Relaxed structures: In0.1875Ga0.8125As/In0.1875Al0.3125Ga0.5As on In0.1875Ga0.8125As(110)

Each layer is strained to the substrate's lattice, and an alloy is one quasirandom cell.

Bulk In0.1875Al0.3125Ga0.5As, strained in its (110) plane (5 Al, 16 As, 8 Ga and 3 In atoms), relaxed in r2SCAN+rVV10:
32
Lattice="8.1077 0 0 0 11.466 0 0 0 8.1131" pbc="T T T"
In 0.021 0.023 1.028
Al 4.032 0.013 1.025
As 2.111 4.196 1.023
As 5.986 4.216 1.014
In 0.009 5.713 1.037
Ga 4.034 5.695 1.032
As 2.122 9.942 1.011
As 5.983 10.032 1.114
As 4.042 1.431 3.05
As 0.009 1.542 3.138
Ga 2.06 2.866 3.072
Al 6.048 2.871 3.071
As 4.052 7.14 3.055
As 8.104 7.253 3.142
Al 2.057 8.592 3.072
Al 6.046 8.599 3.08
As 6.077 10.146 4.973
Al 0.022 0.036 5.059
Ga 4.038 0.026 5.056
As 2.04 4.3 5.056
As 6.07 4.323 5.068
Ga 0.017 5.717 5.056
Ga 4.04 5.708 5.058
As 2.041 10.055 5.066
As 0 1.518 7.009
As 0.095 7.168 7.008
As 4.052 1.41 7.087
Ga 2.059 2.867 7.065
Ga 6.047 2.872 7.065
As 3.967 7.058 7.093
Ga 2.067 8.593 7.062
In 6.05 8.605 7.064

A superlattice of the two layers (10 Al, 64 As, 42 Ga and 12 In atoms), relaxed in r2SCAN:
128
Lattice="8.1077 0 0 0 11.466 0 0 0 32.4494" pbc="T T T"
In 0.022 0.026 1.03
Ga 4.036 0.01 1.045
As 2.028 4.081 1.036
As 6.081 4.114 1.012
In 0.018 5.7 1.039
In 4.038 5.702 1.017
As 2.118 9.944 1.008
As 5.992 10.028 1.147
As 4.045 1.414 3.089
Ga 2.043 2.84 3.134
Ga 6.062 2.84 3.103
As 4.054 7.217 3.146
As 8.105 7.245 3.142
Ga 2.042 8.624 3.095
Ga 6.063 8.627 3.15
As 0.004 1.494 3.175
Ga 4.053 -0.001 5.094
Ga 8.107 0.004 5.094
As 2.038 4.335 5.097
As 6.066 4.327 5.082
Ga 4.054 5.742 5.089
Ga 8.105 5.749 5.089
As 2.026 10.076 5.082
As 6.079 10.078 5.122
As 0 1.49 7.016
As 4.053 7.219 7.026
As 8.105 7.249 7.029
As 4.051 1.408 7.102
Ga 2.043 2.845 7.069
Ga 6.061 2.843 7.062
Ga 2.042 8.624 7.067
Ga 6.062 8.623 7.09
In 8.106 -0.001 9.149
As 2.025 4.127 9.149
As 6.079 4.126 9.145
In 8.106 5.733 9.145
As 2.115 9.952 9.143
Ga 4.051 11.457 9.143
In 4.052 5.735 9.172
As 5.988 9.954 9.155
As 4.051 1.403 11.183
Ga 2.04 2.833 11.221
Ga 6.063 2.834 11.22
Ga 2.04 8.636 11.227
Ga 6.064 8.636 11.229
As 8.106 1.477 11.29
As 4.052 7.234 11.311
As 8.105 7.256 11.258
Ga 4.051 0.008 13.198
Ga 8.107 0.016 13.235
As 2.038 4.329 13.184
As 6.067 4.329 13.186
Ga 4.051 5.737 13.236
Ga 8.107 5.745 13.189
As 2.031 10.077 13.218
As 6.073 10.081 13.21
As 8.106 1.538 15.146
As 8.104 7.252 15.119
As 4.051 1.424 15.202
Ga 2.059 2.881 15.177
Ga 6.045 2.882 15.181
As 4.052 7.145 15.231
Ga 2.057 8.598 15.186
Ga 6.045 8.597 15.166
As 2.115 4.245 17.22
As 5.986 4.231 17.238
In 8.101 5.747 17.238
As 5.982 9.95 17.206
As 2.12 9.95 17.241
Al 4.051 11.454 17.222
In 8.105 11.461 17.238
Ga 4.054 5.734 17.254
As 4.053 1.425 19.239
Ga 2.065 2.87 19.25
Al 6.05 8.603 19.249
As 0.008 1.54 19.332
Al 6.052 2.872 19.281
As 4.055 7.153 19.281
Al 2.058 8.598 19.292
As 8.106 7.26 19.359
As 6.079 10.155 21.142
Al 0.023 0.044 21.256
Ga 4.039 0.034 21.256
As 2.043 4.289 21.251
As 6.072 4.32 21.277
Ga 0.02 5.713 21.264
Ga 4.041 5.704 21.262
As 2.041 10.064 21.277
As 0 1.515 23.21
As 0.098 7.168 23.213
In 6.054 8.612 23.241
As 4.056 1.409 23.293
Ga 2.06 2.862 23.266
Ga 6.05 2.87 23.273
As 3.97 7.063 23.284
Ga 2.069 8.596 23.265
In 0.022 0.021 25.34
Al 4.035 0.012 25.347
As 2.113 4.196 25.336
As 5.986 4.217 25.331
Ga 4.035 5.694 25.325
As 2.124 9.942 25.329
In 0.008 5.713 25.356
As 5.984 10.026 25.419
As 4.053 7.132 27.339
As 4.045 1.432 27.373
As 0.008 1.552 27.441
Ga 2.063 2.87 27.391
Al 6.047 2.876 27.391
Al 2.059 8.583 27.382
Al 6.046 8.59 27.387
As 8.105 7.247 27.466
Al 0.019 0.027 29.339
Ga 4.04 5.706 29.336
As 6.081 10.142 29.278
Ga 4.039 0.017 29.378
As 2.042 4.291 29.389
As 6.07 4.316 29.398
Ga 0.018 5.713 29.387
As 2.032 10.061 29.362
As 0 1.464 31.305
As 3.967 7.139 31.295
As 0.099 7.163 31.347
As 4.056 1.389 31.419
Ga 2.044 2.82 31.384
Ga 6.066 2.827 31.378
Ga 2.051 8.624 31.368
In 6.073 8.634 31.397
